Relaxed point defects in HgCuLi3ZnSnSiS8 (P2)

Each is one defect in a periodic cell, named by the atoms that it adds and removes. Nearby atoms may have rearranged, and its site needn't be the most stable one. Unless it was free, the lattice is the bulk crystal's, which may come from another functional.

One S vacancy (Cu4Hg4Li12S31Si4Sn4Zn4, charge +2), relaxed in r2SCAN:
63
Lattice="-11.3085 0 0.0039 -5.6542 -10.5555 0.0019 -5.619 0 11.1071" pbc="T T T"
Li -14.105 -7.752 0.016
Li -11.32 -5.05 0.003
Li -5.634 -5.037 0.004
Si -2.833 -2.582 0.031
Hg -0.025 -0.01 0.008
S -9.743 -3.799 1.26
S -4.112 -3.719 1.326
S -7.362 -1.385 1.296
S -9.884 -9.15 1.408
S -12.718 -6.32 1.439
S -7.053 -6.348 1.408
S -1.626 -1.445 1.404
S -15.469 -9.164 1.487
Cu -8.198 -10.204 2.334
Li -5.887 -2.687 2.586
Zn -14.221 -5.144 2.749
Cu -8.551 -0.043 2.726
Sn -5.658 -7.759 2.753
Sn -11.291 -7.732 2.758
Zn -8.472 -5.078 2.767
Li -11.209 -2.563 2.761
S -12.88 -9.154 3.942
S -7.178 -9.179 4.029
S -9.867 -6.378 4.132
S -15.561 -6.39 4.152
S -9.62 -1.424 4.212
S -7.198 -3.783 4.288
S -12.931 -3.703 4.269
Hg -16.847 -10.46 5.443
Li -11.262 -5.077 5.53
Li -5.653 -5.091 5.53
Li -14.131 -7.751 5.571
Li -8.456 -7.75 5.565
Si -8.457 -2.612 5.554
Hg -11.654 -10.202 5.762
Si -13.748 -2.957 5.989
S -9.727 -3.769 6.815
S -15.349 -3.864 6.886
S -7.225 -1.483 6.908
S -12.908 -1.35 6.931
S -9.781 -9.224 7.044
S -12.657 -6.376 7.001
S -7.035 -6.353 6.979
S -15.417 -9.202 7.087
Sn -16.952 -7.784 8.327
Zn -8.455 -5.059 8.33
Cu -8.396 -0.052 8.306
Sn -11.229 -7.758 8.382
Li -16.952 -2.619 8.421
Li -11.199 -2.564 8.406
Cu -14.173 -0.046 8.388
Zn -14.067 -5.214 8.468
S -18.489 -9.173 9.567
S -12.77 -9.182 9.58
S -15.559 -6.414 9.73
S -9.831 -6.351 9.71
S -12.842 -3.771 9.837
S -15.335 -1.442 9.767
S -9.582 -1.374 9.793
S -7.222 -3.783 9.881
Hg -11.347 -0.049 11.014
Li -14.082 -7.769 11.097
Si -14.134 -2.614 11.091

One S vacancy (Cu4Hg4Li12S31Si4Sn4Zn4), relaxed in r2SCAN:
63
Lattice="-11.3085 0 0.0039 -5.6542 -10.5555 0.0019 -5.619 0 11.1071" pbc="T T T"
Li -11.285 -5.032 0.014
Si -2.773 -2.548 0.016
Si -8.524 -2.509 0.057
Hg -16.625 -10.017 0.499
S -4.058 -3.767 1.227
S -9.748 -3.729 1.305
S -1.566 -1.348 1.296
S -12.703 -6.388 1.394
S -7.113 -6.371 1.373
S -7.21 -1.417 1.353
S -9.776 -9.202 1.52
Sn -5.666 -8.029 2.444
Zn -14.183 -5.126 2.735
Sn -11.283 -7.787 2.756
Zn -8.472 -5.093 2.766
Li -5.612 -2.653 2.784
Li -11.377 -2.591 2.792
Cu -2.792 -0.07 2.769
Cu -8.093 -0.374 3.094
S -15.599 -6.567 3.896
S -7.167 -9.172 4.013
S -12.834 -9.149 4.042
S -9.918 -6.361 4.12
S -4.016 -1.427 4.197
S -12.941 -3.829 4.295
S -7.22 -3.81 4.308
S -9.674 -1.451 4.261
Li -5.603 -5.189 5.441
Li -14.176 -7.732 5.517
Li -8.446 -7.739 5.516
Hg -17.007 -10.508 5.557
Li -11.32 -5.061 5.557
Si -14.172 -2.617 5.557
Si -8.467 -2.631 5.586
Hg -5.656 -0.046 5.554
S -15.458 -3.776 6.818
S -9.736 -3.795 6.842
S -12.996 -1.419 6.897
S -7.293 -1.425 6.912
S -9.804 -9.148 7.022
S -7.035 -6.361 6.977
S -12.739 -6.343 6.989
S -15.409 -9.195 7.07
Sn -16.918 -7.766 8.307
Sn -11.328 -7.775 8.32
Zn -8.443 -5.057 8.347
Zn -14.165 -5.037 8.333
Li -11.301 -2.548 8.332
Cu -14.222 -0.048 8.317
Li -5.609 -2.458 8.423
Cu -8.426 -0.008 8.376
S -18.431 -9.206 9.537
S -12.68 -9.242 9.655
S -15.531 -6.373 9.693
S -9.911 -6.349 9.673
S -7.169 -3.765 9.844
S -12.946 -3.673 9.828
S -9.611 -1.418 9.763
S -15.361 -1.161 10.001
Li -19.599 -7.629 10.896
Hg -16.888 -10.518 11.064
Li -14.09 -7.788 11.053
Li -11.343 -5 11.085

One S vacancy (Cu4Hg4Li12S31Si4Sn4Zn4, charge -2), relaxed in r2SCAN:
63
Lattice="-11.3085 0 0.0039 -5.6542 -10.5555 0.0019 -5.619 0 11.1071" pbc="T T T"
Li -14.236 -7.783 0.004
Li -11.336 -5.057 0.019
Si -2.84 -2.577 0.014
S -4.093 -3.823 1.237
S -9.802 -3.676 1.237
S -1.655 -1.318 1.178
Hg -15.906 -10.477 1.264
S -7.163 -1.582 1.303
S -12.786 -6.397 1.412
S -7.241 -6.226 1.387
S -9.833 -9.179 1.497
Sn -5.395 -7.703 2.256
Sn -11.351 -7.791 2.748
Li -11.373 -2.404 2.698
Cu -2.752 -0.007 2.711
Zn -14.18 -5.074 2.839
Zn -8.579 -5.011 2.751
Li -5.602 -2.714 2.824
Cu -8.239 -0.375 2.887
S -7.056 -9.022 3.788
S -12.883 -9.225 3.979
S -15.582 -6.357 4.121
S -9.983 -6.362 4.111
S -3.987 -1.377 4.168
S -7.269 -3.814 4.344
S -12.862 -3.726 4.269
S -9.655 -1.45 4.323
Hg -17.023 -10.317 5.382
Li -8.404 -7.765 5.398
Li -14.208 -7.772 5.515
Li -5.634 -5.088 5.547
Si -14.12 -2.545 5.534
Li -11.35 -5.066 5.57
Si -8.484 -2.628 5.641
Hg -5.677 -0.037 5.552
S -15.397 -3.71 6.806
S -12.919 -1.336 6.821
S -9.754 -3.826 6.873
S -9.804 -9.136 6.989
S -12.74 -6.418 6.968
S -7.059 -6.388 6.988
S -7.295 -1.418 6.952
S -15.45 -9.217 7.12
Sn -16.952 -7.778 8.348
Zn -14.149 -5.074 8.277
Li -11.331 -2.541 8.285
Cu -14.173 -0.027 8.277
Sn -11.367 -7.864 8.366
Zn -8.488 -5.12 8.371
Cu -14.063 -10.522 8.467
Li -5.617 -2.478 8.455
S -18.486 -9.177 9.597
S -15.536 -6.367 9.682
S -9.936 -6.407 9.68
S -9.672 -1.454 9.73
S -12.609 -9.314 9.752
S -12.877 -3.778 9.756
S -7.225 -3.802 9.837
S -15.282 -1.302 9.827
Si -14.121 -2.579 11.023
Li -14.026 -7.799 11.069
Li -11.37 -5.049 11.093
Hg -11.28 -0.013 11.07

One S vacancy (Cu4Hg4Li12S31Si4Sn4Zn4, charge +1, atomic moments summing to 0.5 μB), loosely relaxed in r2SCAN:
63
Lattice="-11.3085 0 0.0039 -5.6542 -10.5555 0.0019 -5.619 0 11.1071" pbc="T T T"
Li -14.147 -7.762 0.015
Hg -0.046 -0.031 0.012
S -9.729 -3.772 1.26
S -1.723 -1.482 1.304
S -7.268 -1.407 1.304
S -6.963 -6.293 1.44
S -15.449 -9.203 1.508
S -9.764 -9.178 1.452
S -12.735 -6.355 1.478
Li -11.29 -2.562 2.734
Cu -2.836 -0.055 2.719
Sn -11.249 -7.816 2.754
Sn -5.646 -7.809 2.769
Zn -8.478 -5.072 2.762
Cu -8.455 -0.042 2.759
Li -5.957 -2.298 3.094
Zn -13.853 -5.464 3.241
S -12.772 -9.2 4.021
S -7.177 -9.203 3.995
S -9.878 -6.385 4.107
S -9.647 -1.395 4.204
S -3.99 -1.434 4.182
S -15.588 -6.451 4.251
S -7.263 -3.807 4.335
S -12.83 -3.746 4.309
Li -8.457 -7.783 5.533
Hg -11.323 -0.008 5.525
Hg -11.256 -10.543 5.586
Li -14.085 -7.858 5.625
Li -11.255 -5.076 5.566
Li -5.666 -5.042 5.588
Si -14.138 -2.592 5.574
Si -8.5 -2.578 5.57
S -15.376 -3.79 6.816
S -9.756 -3.751 6.827
S -12.968 -1.388 6.889
S -7.277 -1.404 6.884
S -12.687 -6.37 6.982
S -7.06 -6.383 6.952
S -15.484 -9.186 7.062
S -9.775 -9.151 7.086
Cu -14.072 -10.506 8.262
Sn -16.953 -7.755 8.332
Zn -14.11 -5.084 8.336
Zn -8.458 -5.067 8.278
Li -5.596 -2.554 8.294
Li -11.322 -2.548 8.293
Cu -14.132 -0.016 8.348
Sn -11.273 -7.743 8.365
S -18.467 -9.151 9.601
S -12.782 -9.158 9.605
S -9.638 -1.337 9.636
S -15.542 -6.353 9.69
S -9.845 -6.322 9.705
S -12.844 -3.763 9.831
S -7.178 -3.782 9.757
S -15.291 -1.403 9.776
Si -8.466 -2.557 10.936
Hg -16.918 -10.542 11.037
Li -14.052 -7.694 11.105
Li -16.951 -5.021 11.109
Li -11.242 -4.978 11.081
Si -14.104 -2.591 11.098

One S vacancy (Cu8Hg8Li24S63Si8Sn8Zn8, charge -1, atomic moments summing to 0.7 μB), relaxed in r2SCAN:
127
Lattice="-0.0353 10.5555 -11.1052 0.0353 10.5555 11.1052 11.3085 10.5555 -0.0039" pbc="T T T"
Hg 1.046 10.938 -10.151
S 9.731 19.811 -9.873
S 7.221 17.355 -9.841
S 4.19 14.736 -9.673
Li 11.218 18.574 -8.397
Cu 8.538 21.064 -8.376
Sn 5.616 13.321 -8.342
Zn 8.45 16.058 -8.33
S 9.789 22.576 -7.156
S 4.068 11.903 -7.112
S 1.365 14.722 -7.002
S 7.024 14.726 -6.981
S 1.589 9.124 -6.861
S 7.316 19.71 -6.917
S 9.725 17.329 -6.811
S 4.066 17.352 -6.8
Li 2.765 13.358 -5.577
Si 8.474 18.529 -5.558
Hg 5.649 21.073 -5.572
Hg 11.221 21.247 -5.633
Si 2.802 7.963 -5.525
Hg 5.635 10.574 -5.525
Li 8.47 13.338 -5.536
Li 11.285 16.031 -5.532
Li 5.638 16.057 -5.548
S 1.553 6.769 -4.266
S 7.221 17.341 -4.294
S 1.527 17.384 -4.265
S 3.991 9.146 -4.191
S 3.985 19.714 -4.197
S 9.679 19.713 -4.243
S 4.224 14.737 -4.143
S 9.898 14.711 -4.098
S 7.169 22.504 -4.074
S 9.891 25.315 -4.122
S 1.486 11.926 -4.032
S 7.174 11.918 -3.992
Li 0.001 8.008 -2.784
Li 5.662 7.973 -2.757
Cu 2.819 10.534 -2.757
Sn -0.005 13.347 -2.775
Sn 5.649 13.348 -2.769
Zn 8.485 16.032 -2.784
Zn 2.802 16.053 -2.803
Li 5.653 18.542 -2.793
Cu 2.765 21.061 -2.754
Cu 8.499 21.095 -2.814
Zn 2.805 5.471 -2.736
Sn 11.245 13.253 -2.699
Cu 8.564 10.616 -2.628
S 4.15 11.942 -1.496
S 4.167 22.486 -1.537
S 9.803 22.496 -1.509
S 1.379 4.172 -1.404
S 7.076 14.739 -1.418
S 1.415 14.752 -1.423
S 7.326 19.712 -1.377
S 7.071 25.318 -1.421
S 1.659 9.139 -1.327
S 7.319 9.127 -1.345
S 10.021 11.78 -1.314
S 4.092 17.326 -1.301
S 9.745 17.362 -1.293
S 4.088 6.779 -1.245
S 1.64 19.818 -1.187
S 9.759 27.915 -1.249
Li 2.914 2.86 -0.109
Li 5.672 5.508 0.026
Si 2.834 7.959 0.024
Si 8.549 8.027 0.046
Hg 0.009 10.545 0.002
Hg 5.701 10.53 -0.008
Li 8.562 13.284 -0.047
Li 2.84 13.363 0.006
Li 0.015 16.077 0.006
Li 5.664 16.058 -0.014
Li 11.275 16.062 0.007
Si 2.849 18.517 -0.036
Si 8.486 18.527 -0.02
Hg 5.689 21.115 -0.038
Li 8.498 23.924 0
S 7.225 17.362 1.242
S 1.573 6.776 1.277
S 1.603 17.352 1.259
S 4.128 19.618 1.314
S 9.663 19.704 1.332
S 4.021 9.15 1.352
S 4.262 14.759 1.424
S 9.826 14.802 1.389
S 9.916 25.313 1.429
S 1.52 11.944 1.512
S 7.175 11.93 1.516
S 7.18 22.493 1.508
Sn 0.116 2.721 2.501
Zn 2.805 5.478 2.83
Li 5.693 7.977 2.779
Cu 2.849 10.533 2.781
Sn 0.013 13.342 2.784
Sn 5.678 13.34 2.766
Zn 2.843 16.056 2.77
Zn 8.494 16.055 2.772
Li 5.712 18.484 2.816
Li 11.316 18.53 2.776
Cu 8.502 21.081 2.779
Cu 3.024 20.808 2.861
S 9.834 22.485 4.048
S 4.17 11.948 4.05
S 1.428 14.755 4.124
S 7.054 14.778 4.127
S 1.666 9.146 4.208
S 7.317 19.716 4.219
S 4.092 17.337 4.314
S 9.751 17.356 4.298
Li 0.032 5.489 5.535
Li 8.532 13.376 5.498
Si 2.841 7.976 5.565
Hg 0.043 10.539 5.596
Li 2.85 13.366 5.558
Li 5.674 16.068 5.574
Si 8.512 18.546 5.566
S 7.264 17.347 6.823
S 9.665 19.743 6.914
S 4.275 14.758 6.998
S 1.539 11.962 7.065
Sn 5.714 13.349 8.316
Li 0.029 8.124 8.442
Zn 8.542 16.08 8.355

One S vacancy (Cu4Hg4Li12S31Si4Sn4Zn4, charge +2), loosely relaxed in HSE06:
63
Lattice="-11.3085 0 0.0039 -5.6542 -10.5555 0.0019 -5.619 0 11.1071" pbc="T T T"
Li -8.541 -7.732 0.021
Si -8.48 -2.588 0.024
S -4.112 -3.762 1.257
S -9.811 -3.698 1.252
S -7.235 -1.414 1.289
S -1.667 -1.424 1.334
S -12.713 -6.372 1.433
S -7.121 -6.246 1.407
S -9.838 -9.152 1.475
Zn -14.094 -4.987 2.724
Sn -11.299 -7.774 2.775
Zn -8.609 -4.941 2.803
Li -5.64 -2.586 2.784
Li -11.331 -2.549 2.805
Cu -2.895 -0.011 2.753
Cu -8.06 -0.359 3.074
Sn -6.079 -7.369 3.167
S -7.079 -9.266 4.038
S -12.814 -9.13 4.066
S -15.505 -6.384 4.114
S -9.875 -6.404 4.135
S -4.003 -1.402 4.22
S -12.858 -3.772 4.294
S -7.215 -3.786 4.305
S -9.639 -1.461 4.257
Li -11.278 -5.075 5.543
Si -14.11 -2.576 5.539
Hg -5.704 -0.069 5.544
Li -14.08 -7.764 5.606
Li -8.51 -7.823 5.603
Li -5.605 -5.004 5.593
Si -8.457 -2.63 5.604
Hg -11.192 -0.074 5.693
S -15.343 -3.759 6.806
S -9.733 -3.8 6.825
S -7.02 -6.386 6.923
S -7.267 -1.452 6.926
S -12.912 -1.428 6.885
S -9.861 -9.196 7.019
S -12.675 -6.356 6.982
S -15.401 -9.138 7.061
Cu -19.746 -10.525 8.252
Sn -11.268 -7.765 8.307
Sn -16.909 -7.742 8.301
Zn -14.103 -5.062 8.329
Zn -8.439 -5.076 8.308
Li -16.901 -2.646 8.308
Li -11.283 -2.613 8.345
Cu -14.071 -10.547 8.372
S -18.383 -9.163 9.555
S -12.762 -9.088 9.671
S -15.536 -6.352 9.677
S -9.866 -6.388 9.681
S -15.212 -1.382 9.742
S -9.626 -1.433 9.755
S -12.866 -3.773 9.871
S -7.194 -3.782 9.857
Hg -5.854 -0.359 10.738
Li -19.514 -7.587 10.882
Hg -16.895 -10.553 11.035
Li -16.933 -5.064 11.108
Li -11.235 -5.03 11.065
Si -8.472 -2.613 11.097

One S vacancy (Cu4Hg4Li12S31Si4Sn4Zn4, charge +1, atomic moments summing to 0.6 μB), relaxed in HSE06:
63
Lattice="-11.3085 0 0.0039 -5.6542 -10.5555 0.0019 -5.619 0 11.1071" pbc="T T T"
Li -11.305 -5.055 0.026
Si -8.482 -2.587 0.032
Si -2.855 -2.618 0.02
Li -8.504 -7.692 0.053
S -4.103 -3.795 1.263
S -9.769 -3.721 1.274
S -7.238 -1.417 1.307
S -12.71 -6.377 1.44
S -7.109 -6.287 1.421
S -1.666 -1.433 1.368
S -9.823 -9.151 1.503
Sn -5.643 -7.758 2.645
Sn -11.298 -7.772 2.785
Zn -14.136 -5.062 2.796
Zn -8.514 -5.03 2.814
Li -11.304 -2.575 2.821
Li -5.642 -2.628 2.79
Cu -2.843 -0.003 2.816
Cu -8.082 -0.359 3.087
S -7.101 -9.161 3.993
S -12.818 -9.129 4.073
S -15.551 -6.402 4.091
S -9.912 -6.374 4.146
S -4.019 -1.42 4.222
S -12.867 -3.764 4.294
S -7.222 -3.77 4.332
S -9.663 -1.439 4.288
Li -8.44 -7.748 5.529
Li -5.634 -5.086 5.527
Si -14.123 -2.587 5.55
Hg -16.97 -10.506 5.567
Li -14.14 -7.722 5.567
Li -11.299 -5.046 5.562
Si -8.469 -2.612 5.615
Hg -5.685 -0.057 5.555
S -15.373 -3.784 6.794
S -9.736 -3.782 6.853
S -12.923 -1.418 6.871
S -7.272 -1.435 6.939
S -9.832 -9.154 7.008
S -12.69 -6.355 6.99
S -7.029 -6.365 6.981
S -15.437 -9.152 7.057
Cu -19.758 -10.528 8.252
Sn -11.266 -7.75 8.305
Sn -16.911 -7.746 8.317
Zn -14.119 -5.052 8.339
Zn -8.449 -5.064 8.345
Li -16.902 -2.635 8.309
Li -11.285 -2.557 8.334
Cu -14.102 -10.542 8.371
S -18.395 -9.161 9.574
S -12.769 -9.083 9.65
S -15.537 -6.355 9.693
S -9.889 -6.376 9.701
S -12.867 -3.73 9.841
S -15.231 -1.361 9.774
S -9.626 -1.425 9.791
S -7.19 -3.77 9.875
Hg -5.867 -0.32 10.789
Li -19.544 -7.592 10.909
Hg -16.898 -10.528 11.073
Li -11.314 -5.037 11.094

One S vacancy (Cu4Hg4Li12S31Si4Sn4Zn4), loosely relaxed in HSE06:
63
Lattice="-11.3085 0 0.0039 -5.6542 -10.5555 0.0019 -5.619 0 11.1071" pbc="T T T"
Li -11.286 -5.032 0.01
Si -2.768 -2.547 0.018
Si -8.527 -2.518 0.053
Hg -16.642 -10.032 0.495
S -4.057 -3.761 1.223
S -9.751 -3.729 1.3
S -7.207 -1.426 1.331
S -1.564 -1.354 1.291
S -12.691 -6.394 1.394
S -7.097 -6.382 1.367
S -9.801 -9.18 1.494
Sn -5.679 -8.028 2.446
Sn -11.295 -7.796 2.749
Zn -14.183 -5.129 2.736
Zn -8.467 -5.094 2.762
Li -5.615 -2.655 2.778
Li -11.383 -2.598 2.787
Cu -2.798 -0.057 2.771
Cu -8.102 -0.356 3.082
S -15.61 -6.591 3.89
S -7.141 -9.156 4.028
S -12.8 -9.139 4.07
S -9.929 -6.374 4.117
S -4.032 -1.437 4.211
S -12.943 -3.823 4.304
S -7.221 -3.802 4.314
S -9.688 -1.459 4.27
Li -5.601 -5.188 5.436
Li -14.174 -7.735 5.517
Li -8.447 -7.74 5.516
Hg -17.009 -10.527 5.559
Li -11.321 -5.063 5.555
Si -14.172 -2.61 5.56
Si -8.466 -2.622 5.586
Hg -5.654 -0.051 5.561
S -15.457 -3.771 6.813
S -9.735 -3.791 6.83
S -12.98 -1.429 6.888
S -7.281 -1.43 6.901
S -15.442 -9.18 7.049
S -9.835 -9.129 7.005
S -12.729 -6.355 6.987
S -7.026 -6.368 6.971
Sn -16.919 -7.771 8.312
Sn -11.33 -7.781 8.325
Zn -8.444 -5.056 8.348
Zn -14.164 -5.04 8.334
Li -11.294 -2.555 8.334
Cu -14.228 -0.038 8.32
Cu -14.079 -10.546 8.381
Li -5.604 -2.453 8.433
S -18.403 -9.194 9.562
S -12.647 -9.222 9.676
S -15.541 -6.386 9.694
S -9.918 -6.364 9.676
S -7.167 -3.758 9.847
S -12.937 -3.673 9.833
S -9.616 -1.426 9.777
S -15.367 -1.154 10.041
Li -19.577 -7.612 10.883
Li -14.082 -7.786 11.05
Hg -16.887 -10.539 11.064
Li -11.335 -5.002 11.086

One S vacancy (Cu4Hg4Li12S31Si4Sn4Zn4, charge -1, atomic moments summing to 0.7 μB), relaxed in HSE06:
63
Lattice="-11.3085 0 0.0039 -5.6542 -10.5555 0.0019 -5.619 0 11.1071" pbc="T T T"
Si -2.793 -2.552 0.024
Hg -15.98 -10.25 0.961
S -4.072 -3.777 1.234
S -9.77 -3.721 1.242
S -1.591 -1.328 1.222
S -7.199 -1.508 1.289
S -12.747 -6.393 1.406
S -7.147 -6.316 1.381
S -9.841 -9.177 1.481
Sn -5.564 -7.86 2.477
Sn -11.333 -7.796 2.74
Zn -8.529 -5.063 2.747
Li -11.396 -2.525 2.721
Cu -2.779 -0.039 2.736
Zn -14.183 -5.082 2.8
Li -5.612 -2.671 2.796
Cu -8.315 -0.305 2.852
S -12.852 -9.196 3.99
S -7.122 -9.096 3.971
S -15.592 -6.429 4.065
S -9.971 -6.375 4.105
S -4.018 -1.412 4.207
S -12.897 -3.77 4.302
S -7.26 -3.786 4.31
S -9.716 -1.443 4.266
Hg -17.021 -10.438 5.505
Li -14.175 -7.766 5.518
Li -8.46 -7.744 5.487
Li -5.64 -5.095 5.511
Hg -5.676 -0.035 5.541
Li -11.342 -5.081 5.569
Si -14.145 -2.577 5.554
Si -8.5 -2.606 5.58
S -9.753 -3.795 6.827
S -15.43 -3.727 6.818
S -12.947 -1.391 6.862
S -7.312 -1.407 6.886
S -9.844 -9.131 6.984
S -12.73 -6.416 6.985
S -7.042 -6.373 6.978
S -15.453 -9.188 7.085
Sn -16.939 -7.763 8.326
Zn -14.157 -5.072 8.295
Li -11.309 -2.56 8.308
Cu -14.207 -0.031 8.298
Sn -11.355 -7.842 8.369
Zn -8.475 -5.072 8.353
Li -5.652 -2.452 8.435
Cu -14.047 -10.501 8.462
S -18.427 -9.177 9.583
S -15.535 -6.394 9.691
S -9.926 -6.386 9.673
S -12.563 -9.293 9.768
S -12.885 -3.763 9.791
S -7.198 -3.776 9.844
S -9.642 -1.45 9.756
S -15.319 -1.281 9.912
Li -19.686 -7.678 10.967
Li -14.027 -7.825 11.05
Li -16.937 -5.058 11.107
Li -11.324 -5.037 11.097
Si -14.118 -2.581 11.064
Hg -11.248 -0.015 11.05

One S vacancy (Cu4Hg4Li12S31Si4Sn4Zn4, charge -2), loosely relaxed in HSE06:
63
Lattice="-11.3085 0 0.0039 -5.6542 -10.5555 0.0019 -5.619 0 11.1071" pbc="T T T"
Li -14.229 -7.775 0.005
Li -11.338 -5.049 0.019
Si -2.846 -2.579 0.025
Hg -15.927 -10.489 1.232
S -4.101 -3.832 1.23
S -9.8 -3.672 1.227
S -1.652 -1.331 1.175
S -7.161 -1.595 1.284
S -12.78 -6.397 1.414
S -7.226 -6.236 1.391
S -9.853 -9.165 1.462
Sn -5.402 -7.693 2.278
Cu -8.41 -10.553 2.719
Sn -11.352 -7.803 2.742
Zn -8.575 -5.007 2.75
Li -11.374 -2.416 2.688
Zn -14.175 -5.06 2.845
Li -5.606 -2.724 2.817
Cu -8.236 -0.354 2.882
S -7.027 -9.006 3.804
S -12.847 -9.21 4.02
S -15.588 -6.357 4.121
S -9.989 -6.37 4.115
S -4.007 -1.392 4.188
S -12.853 -3.712 4.282
S -9.668 -1.453 4.324
S -7.271 -3.808 4.353
Hg -17.026 -10.346 5.376
Li -8.405 -7.771 5.396
Li -14.21 -7.76 5.516
Li -5.631 -5.084 5.543
Si -14.121 -2.545 5.538
Li -11.345 -5.061 5.57
Si -8.485 -2.615 5.636
Hg -5.674 -0.053 5.561
S -15.398 -3.707 6.8
S -12.903 -1.347 6.806
S -9.744 -3.821 6.865
S -7.278 -1.432 6.945
S -9.833 -9.119 6.974
S -12.729 -6.42 6.962
S -7.051 -6.395 6.974
S -15.485 -9.203 7.088
Sn -16.952 -7.779 8.348
Zn -14.148 -5.072 8.278
Li -11.326 -2.55 8.284
Cu -14.175 -0.022 8.278
Sn -11.379 -7.862 8.364
Zn -8.483 -5.123 8.374
Cu -14.066 -10.509 8.465
Li -16.921 -2.49 8.467
S -18.457 -9.167 9.627
S -15.548 -6.371 9.688
S -9.943 -6.421 9.682
S -9.677 -1.467 9.742
S -12.593 -9.292 9.77
S -12.867 -3.781 9.762
S -7.229 -3.792 9.847
S -15.291 -1.317 9.838
Si -14.12 -2.584 11.016
Li -14.019 -7.786 11.068
Li -11.37 -5.059 11.093
Hg -11.281 -0.04 11.073
